Relaxed surfaces of PdTi15Sn4O40 (P-1)

Miller indices refer to the conventional cell with roughly a = 7.2 Å, b = 7.2 Å, c = 12.9 Å, alpha = 99.2°, beta = 80.8°, gamma = 100.0°. A slab's termination, or an adsorbate's site, needn't be the most stable one. Unless it was free, the lattice is the bulk crystal's, which may come from another functional.

A (010) slab (80 O, 2 Pd, 8 Sn and 30 Ti atoms), relaxed in r2SCAN with the first 56 atoms held:
120
Lattice="7.2116 0 0 -2.0673 12.744 0 0 0 29.803" pbc="T T F"
Ti 1.728 1.463 11.709
Pd 5.333 1.463 11.709
O -0.057 2.202 11.909
O 5.206 9.912 11.891
O 2.275 3.261 12.184
O 2.192 8.405 12.233
Sn 0.425 4.135 12.416
Ti 4.036 4.134 12.433
O 3.88 12.496 12.537
O 5.802 4.993 12.665
O 0.975 6.041 12.918
O 0.965 11.034 12.986
Ti -0.892 6.812 13.085
Ti 2.694 6.792 13.128
O 4.707 2.516 13.315
O 4.627 7.587 13.326
O -0.267 8.583 13.616
O 1.708 0.937 13.652
Ti 5.25 9.381 13.747
Ti 1.623 9.429 13.921
O 3.392 5.125 13.959
O 3.384 10.122 14.03
O -1.45 11.189 14.283
O 0.503 3.615 14.394
Sn 3.914 12.038 14.53
Ti 0.294 12.061 14.503
O 2.174 7.747 14.7
O 4.129 0.155 14.751
O 6.5 1.217 15.025
O -0.831 6.246 15.054
Ti 1.101 1.951 15.231
Ti 4.707 1.951 15.231
O 2.914 2.684 15.438
O 0.967 10.4 15.409
O 5.286 3.746 15.712
O 5.173 8.899 15.763
Sn 3.434 4.607 15.933
Ti -0.159 4.584 15.96
O 1.7 0.287 16.068
O 1.585 5.456 16.18
O 3.963 6.523 16.433
Ti 5.724 7.216 16.542
O 3.955 11.52 16.504
Ti 2.097 7.264 16.715
O 0.495 2.965 16.81
O 0.402 8.062 16.847
O 4.708 1.385 17.148
O 2.721 9.058 17.137
Ti 4.653 9.853 17.335
Ti 1.028 9.834 17.378
O -0.829 5.611 17.477
O -0.84 10.604 17.545
O 1.545 11.652 17.798
O 3.467 4.149 17.925
Sn -0.289 12.511 18.047
Ti 3.311 12.511 18.03
O 1.784 2.747 7.372
O 0.385 0.489 7.767
O 0.408 5.338 7.99
O 4.221 1.815 8.084
Ti 2.186 1.099 8.314
Ti 6.093 1.102 8.422
O 6.492 2.893 8.568
Ti 1.129 3.796 8.648
O -0.769 7.904 8.733
Sn 4.616 3.627 8.909
O 2.885 4.649 8.934
O 0.863 12.332 8.976
O 5.159 5.573 9.193
Ti -0.166 6.269 9.438
O 5.27 10.551 9.477
O 1.723 7.148 9.673
O 1.735 2.044 9.792
Ti 3.449 6.335 9.789
O 3.964 8.138 9.952
O 5.961 0.44 10.102
Ti -1.311 8.878 10.101
O 0.438 4.694 10.438
O 0.5 9.651 10.366
Ti 2.22 8.845 10.471
O 2.81 10.662 10.598
O 4.683 3.191 10.86
Ti 4.671 11.406 10.921
Sn 0.991 11.589 10.857
O -0.822 7.28 11.217
O -0.869 12.42 11.219
O 3.521 0.733 11.526
O 3.406 5.791 11.517
O 5.152 8.211 18.247
O 7.111 0.561 18.343
O 2.231 1.69 18.575
O 2.125 6.73 18.557
Pd 4.052 2.451 18.76
O 3.967 10.838 18.992
O 5.869 3.146 19.122
Ti 0.479 2.284 19.16
O 0.907 9.337 19.26
Sn 6.348 5.077 19.369
O 0.925 4.165 19.472
O 4.692 0.712 19.619
Ti 2.752 4.964 19.67
O 4.58 5.909 19.913
Ti 5.093 7.746 19.992
O -0.197 11.951 20.024
O -0.349 6.888 20.127
O 3.44 3.432 20.338
Ti 1.52 7.576 20.257
O 3.407 8.49 20.498
Ti 3.974 10.296 20.714
O 0.506 1.615 20.8
O 5.653 9.412 20.793
O 2.144 6.052 21.012
Ti 0.347 10.098 21.046
O 2.198 10.873 21.241
Sn 4.627 0.081 21.478
Ti 1.369 0.038 21.55
O 0.934 8.581 21.728
O 4.407 12.068 21.674
O 2.993 0.843 22.151
O -0.362 11.2 22.384

A (001) slab (80 O, 2 Pd, 8 Sn and 30 Ti atoms), relaxed in r2SCAN:
120
Lattice="9.2784 0 0 0.0146 11.0549 0 0 0 26.3885" pbc="T T F"
O 3.223 7.593 7.3
O 7.819 10.386 7.327
O 3.524 2.083 7.385
O 8.126 2.101 7.362
O 3.321 4.84 7.357
O 7.958 4.902 7.394
O 8.382 7.696 7.404
O 3.311 10.385 7.428
Ti 4.298 6.365 8.02
Ti 8.841 0.633 8.054
Ti 4.346 0.727 8.146
O 5.841 7.414 8.124
Ti 2.45 3.524 8.154
Ti 7.093 3.552 8.157
Ti 9.01 6.275 8.168
Ti 6.982 8.912 8.151
Ti 2.405 9.048 8.181
O 0.927 4.535 8.739
O 5.587 4.558 8.737
O 0.844 10.03 8.713
O 5.588 10.085 8.782
O 1.295 1.752 8.895
O 5.942 1.777 8.885
O 1.293 7.243 9.012
O 8.245 0.543 9.81
O 3.661 0.609 9.846
O 3.746 6.198 9.807
O 3.145 3.332 9.857
O 7.805 3.295 9.853
O 8.252 6.118 9.868
O 7.72 8.743 9.873
O 3.152 8.845 9.853
Ti 2.108 1.699 10.489
Ti 6.773 1.712 10.505
Sn 0.02 4.468 10.587
Sn 4.664 4.503 10.557
Ti 2.18 7.195 10.576
Sn 4.67 10.005 10.594
Sn 9.27 9.971 10.573
Ti 7.033 7.255 10.94
O 1.433 0.143 11.36
O 6.076 0.157 11.396
O 5.551 2.865 11.427
O 1.461 5.641 11.413
O 6.09 5.678 11.402
O 5.525 8.331 11.414
O 0.894 2.845 11.453
O 0.918 8.374 11.461
O 7.885 1.634 12.362
O 3.241 1.663 12.363
O 3.742 4.417 12.432
O 8.358 4.355 12.45
O 3.226 7.129 12.4
O 3.732 9.893 12.431
O 8.375 9.914 12.424
O 7.915 7.182 12.463
Ti 7.044 0.232 13.085
Ti 4.574 2.772 13.12
Ti 4.49 8.231 13.105
Pd 2.328 0.079 13.157
Ti 0.074 2.864 13.22
Ti 2.325 5.509 13.222
Pd 6.947 5.532 13.217
Ti 0.162 8.472 13.25
O 0.922 1.248 13.923
O 5.56 1.258 13.884
O 1.42 4.04 13.903
O 0.952 6.805 13.902
O 5.568 6.774 13.943
O 6.036 9.531 13.854
O 6.05 3.965 14.036
O 1.444 9.55 13.977
O 8.414 2.742 14.908
O 3.727 2.799 14.885
O 3.771 8.291 14.899
O 8.411 8.375 14.926
O 7.831 11.022 14.883
O 3.222 5.508 14.981
O 7.862 5.46 14.961
O 3.189 11.026 14.961
Ti 6.87 9.443 15.367
Sn 4.617 1.175 15.737
Ti 7.109 3.897 15.749
Sn 9.281 6.704 15.731
Sn 9.265 1.082 15.797
Sn 4.686 6.695 15.808
Ti 2.495 9.449 15.826
Ti 2.546 3.943 15.877
O 1.5 2.291 16.487
O 6.118 2.335 16.469
O 0.976 5.014 16.463
O 1.536 7.817 16.506
O 6.217 7.956 16.483
O 5.694 10.589 16.463
O 5.699 5.087 16.568
O 0.917 10.454 16.564
O 3.396 9.456 17.344
O 7.971 3.836 17.436
O 3.352 3.873 17.454
O 8.352 6.602 17.525
O 3.722 1.1 17.592
O 8.341 1.065 17.604
O 3.834 6.643 17.683
Ti 0.24 4.854 18.147
Ti 2.192 2.1 18.185
Ti 6.857 2.103 18.16
Ti 2.246 7.577 18.208
Ti 6.975 7.786 18.199
Ti 4.964 10.44 18.179
Ti 5.124 5.015 18.325
O 8.14 9.251 18.311
Ti 0.4 10.294 18.366
O 5.983 0.755 18.944
O 1.099 3.533 18.933
O 1.307 6.266 18.908
O 5.581 9.008 18.934
O 1.338 0.778 19.003
O 5.818 3.533 18.996
O 6.171 6.309 19.047
O 1.489 9.066 19.072

A (011) slab (80 O, 2 Pd, 8 Sn and 30 Ti atoms), relaxed in r2SCAN with the first 48 atoms held:
120
Lattice="7.2116 0 0 -3.3195 15.4221 0 0 0 27.6182" pbc="T T F"
O 0.423 8.368 11.534
O 5.381 2.268 11.601
Sn 0.022 1.402 11.797
Ti 3.614 1.41 11.763
O 1.87 0.533 11.965
O 3.393 9.866 11.995
O 1.747 5.708 12.15
O 3.384 14.891 12.228
Ti -1.962 14.103 12.315
Ti 1.623 14.225 12.447
O 4.719 7.271 12.6
O -0.267 13.333 12.563
O 2.952 2.987 12.713
O -2.585 12.314 12.76
Ti -0.892 11.515 12.9
Ti 2.694 11.517 12.946
O 0.975 10.753 13.103
O 5.96 4.457 13.171
O 4.286 0.346 13.327
O -1.409 9.704 13.356
Sn 0.425 8.827 13.527
Ti 4.036 8.835 13.542
O 2.275 7.945 13.72
O 0.063 1.843 13.79
O 2.174 13.084 13.909
O -0.057 6.877 13.959
Ti 1.728 6.128 14.119
Pd 5.333 6.128 14.119
O 3.512 5.379 14.278
O -2.039 14.594 14.328
O 3.392 10.413 14.447
O 1.18 4.311 14.518
Ti -0.581 3.421 14.695
Sn 3.031 3.429 14.711
O 4.864 2.551 14.881
O -0.831 11.91 14.91
O 2.48 1.503 15.134
O 4.707 7.798 15.066
Ti 0.761 0.739 15.291
Ti 4.347 0.741 15.338
O 0.503 9.268 15.525
O 2.721 15.364 15.477
O 5.947 4.984 15.637
O 0.402 14.345 15.675
Ti -1.487 13.453 15.79
Ti 2.097 13.575 15.922
O 3.963 12.787 16.009
O 1.708 6.547 16.088
O 0.077 0.209 7.338
O -1.942 13.036 7.931
O 1.319 2.492 7.958
O 4.79 1.14 8.16
Pd 6.684 1.813 8.238
Ti 2.849 1.862 8.503
O 2.536 0.056 8.561
O -0.774 10.465 8.553
Ti -2.62 14.502 8.653
O 2.778 13.671 8.805
Sn 1.076 14.72 8.944
O 5.96 3.452 9.113
O 0.419 7.833 9.081
O 0.493 12.784 9.122
Ti -1.341 11.962 9.349
O 3.941 11.19 9.533
Ti 2.202 12.012 9.649
O 1.729 5.176 9.713
O 1.7 10.19 9.724
O -0.076 0.737 9.776
Ti -0.201 9.339 9.907
O 5.151 8.616 10.032
O 2.987 2.378 10.202
O 2.885 7.611 10.232
Ti 3.415 9.485 10.221
Ti 1.03 6.748 10.401
O -2.022 13.704 10.436
O -0.744 5.88 10.591
Sn 4.664 6.744 10.696
Ti 5.948 3.97 10.785
O 4.145 4.814 10.856
O 1.003 15.2 10.865
O -0.797 11.045 11.022
Ti 2.244 4.247 11.189
O 0.53 3.291 11.262
O 2.184 12.544 11.374
O 0.088 2.386 16.271
O 1.615 11.738 16.291
Ti -0.054 10.726 16.548
O 3.028 3.909 16.691
Sn 3.455 10.918 16.678
Ti 4.729 8.167 16.84
O -1.926 9.979 16.784
O -2.091 15.143 16.882
O 2.998 8.94 17.027
O 4.293 1.231 17.194
Ti 1.175 8.132 17.216
O -0.745 7.451 17.381
O -0.86 12.47 17.374
Sn 5.985 5.503 17.566
O 4.193 6.444 17.607
Ti 2.389 5.54 17.762
O 2.077 13.985 17.8
O 0.553 9.794 17.932
Ti 0.097 2.786 18.028
O 0.569 4.665 18.004
O 5.526 3.649 18.211
Ti 3.652 2.94 18.333
O 1.769 2.037 18.526
Ti 1.192 0.197 18.636
O 1.708 7.07 18.558
O 3.446 11.6 18.57
O 6.734 1.097 18.721
Ti 4.84 0.356 18.977
O 3.044 4.46 19.107
O -0.338 15.033 19.08
Sn -0.742 13.077 19.229
Ti 2.547 13.033 19.289
O -2.56 13.875 19.514
O 4.251 1.865 19.72
O 0.889 12.263 19.839
O 2.202 14.638 20.218

A (110) slab (120 O, 3 Pd, 12 Sn and 45 Ti atoms), relaxed in r2SCAN with the first 76 atoms held:
180
Lattice="11.0549 0 0 -2.7071 12.6236 0 0 0 28.1612" pbc="T T F"
O 3.981 0.698 11.527
O 9.498 0.692 11.528
O 7.763 3.336 11.531
O 2.218 3.359 11.533
O 0.667 5.838 11.517
O 6.203 5.826 11.514
O 4.583 8.248 11.519
O -0.956 8.252 11.518
O 2.875 10.901 11.508
O 8.382 10.904 11.532
O 1.183 0.816 12.002
O 6.746 0.781 12.014
O 3.423 5.812 12.028
O 8.955 5.807 12.036
O 1.82 8.337 11.989
O 7.345 8.338 11.998
O -0.464 3.312 12.088
O 5.074 3.311 12.084
O 0.165 10.808 12.083
O 5.671 10.854 12.081
Ti 8.881 7.58 12.806
Ti 1.089 2.539 12.935
Ti 6.645 2.501 12.911
Ti 3.467 7.532 12.862
Ti 1.762 10.069 12.92
Ti 7.261 10.107 12.944
Pd 0.072 12.616 12.927
Ti 5.599 12.616 12.927
Ti 5.025 5.028 13.049
Ti -0.616 5.077 12.993
O 2.686 1.8 13.772
O 8.235 1.755 13.774
O -0.572 6.797 13.826
O 4.95 6.801 13.819
O 3.315 9.296 13.767
O 8.831 9.297 13.771
O 7.159 11.828 13.841
O 1.031 4.272 13.866
O 6.561 4.27 13.857
O 1.668 11.792 13.852
O -0.024 1.708 14.347
O 5.524 1.704 14.323
O 3.807 4.356 14.337
O 9.323 4.36 14.336
O 2.184 6.771 14.338
O 7.703 6.783 14.341
O 0.633 9.25 14.322
O 6.143 9.273 14.324
O -1.13 11.911 14.328
O 4.407 11.917 14.327
Ti 2.133 5.05 15.246
Ti 0.666 7.505 15.164
Ti 6.251 7.555 15.248
Sn -1.005 10.065 15.223
Sn 4.495 10.08 15.237
Ti -2.689 12.615 15.247
Ti 2.839 12.615 15.247
Sn 3.889 2.526 15.257
Sn 9.39 2.54 15.271
Ti 7.719 5.1 15.33
O 8.408 10.898 16.147
O 3.977 0.689 16.167
O 9.515 0.695 16.166
O 2.242 3.333 16.17
O 7.751 3.356 16.172
O 0.681 5.823 16.153
O 6.201 5.835 16.156
O -0.939 8.245 16.158
O 4.578 8.249 16.157
O 2.86 10.901 16.171
O 6.717 0.813 16.642
O 1.824 8.335 16.637
O 7.354 8.334 16.628
O 1.225 0.778 16.653
O 3.434 5.804 16.675
O 8.957 5.809 16.668
O 1.393 0.905 7.367
O 6.858 0.881 7.389
O -0.178 3.474 7.397
O 5.296 3.462 7.386
O 3.691 6.014 7.359
O 9.272 5.996 7.37
O 7.529 8.402 7.368
O 1.969 8.459 7.374
O 5.887 10.928 7.419
O 0.395 11.046 7.386
Pd 8.366 0.027 8.335
Ti 1.034 2.446 8.334
Ti 6.498 2.406 8.31
Ti 4.881 4.998 8.329
Ti 3.227 7.523 8.324
Ti 8.805 7.488 8.349
Ti 7.149 9.943 8.298
Ti 1.63 10.024 8.313
Ti -0.05 12.584 8.313
Ti -0.59 5 8.359
O 8.292 1.924 9.048
O 3.437 9.396 9.036
O 8.971 9.367 9.048
O 2.822 1.843 9.058
O 1.181 4.362 9.201
O 6.669 4.383 9.177
O -0.428 6.895 9.184
O 5.084 6.886 9.157
O 1.797 11.933 9.154
O 7.353 11.85 9.161
O 0.003 1.747 9.69
O 5.53 1.763 9.738
O 3.85 4.385 9.698
O 9.379 4.376 9.698
O 2.234 6.828 9.714
O 7.767 6.806 9.722
O 0.662 9.345 9.701
O 6.197 9.291 9.725
O -1.063 11.947 9.708
O 4.535 11.984 9.749
Sn 3.849 2.542 10.636
Sn 9.397 2.536 10.624
Ti 2.15 5.049 10.644
Ti 7.636 5.011 10.578
Ti 0.611 7.494 10.612
Ti 6.096 7.459 10.564
Sn -1.038 10.082 10.591
Sn 4.514 10.079 10.577
Ti 2.761 12.57 10.573
Ti 8.293 12.565 10.621
O -0.446 3.313 16.729
O 5.073 3.312 16.738
O 0.153 10.86 16.733
O 5.686 10.82 16.751
Ti 3.333 7.558 17.524
Ti 1.732 10.036 17.549
Ti 7.253 10.04 17.545
Pd 8.32 0.011 17.595
Ti 1.138 2.459 17.572
Ti 6.622 2.49 17.595
Ti -0.563 5.017 17.574
Ti 4.916 5.05 17.575
Ti 8.92 7.565 17.571
Ti 0.057 12.59 17.571
O 2.759 1.787 18.379
O 8.277 1.832 18.399
O -0.534 6.835 18.446
O 4.987 6.83 18.447
O 3.362 9.333 18.369
O 8.901 9.339 18.369
O 1.097 4.3 18.46
O 6.624 4.299 18.469
O 7.223 11.843 18.5
O 1.677 11.867 18.485
O 3.961 4.422 19.032
O 9.502 4.424 19.018
O 2.306 6.875 19.028
O 7.845 6.872 19.013
O 0.748 9.386 19.018
O 6.296 9.361 19.014
O -0.975 11.989 19.047
O 0.125 1.822 19.052
O 5.635 1.833 19.066
O 4.55 11.995 19.107
Ti 2.086 5.024 19.828
Ti 7.623 5.019 19.824
Ti 0.527 7.445 19.835
Ti 6.047 7.438 19.824
Sn -1.004 10.085 19.847
Sn 4.532 10.073 19.826
Sn 3.874 2.534 19.882
Sn 9.439 2.539 19.885
Ti 2.677 12.527 19.889
Ti 8.217 12.52 19.917
O 0.831 5.927 20.796
O 6.381 5.927 20.796
O 4.221 0.859 20.903
O 9.79 0.873 20.924
O 2.524 3.588 20.881
O 8.087 3.59 20.881
O -0.6 8.432 20.876
O 4.923 8.425 20.865
O 3.143 11.075 20.863
O 8.653 11.063 20.889
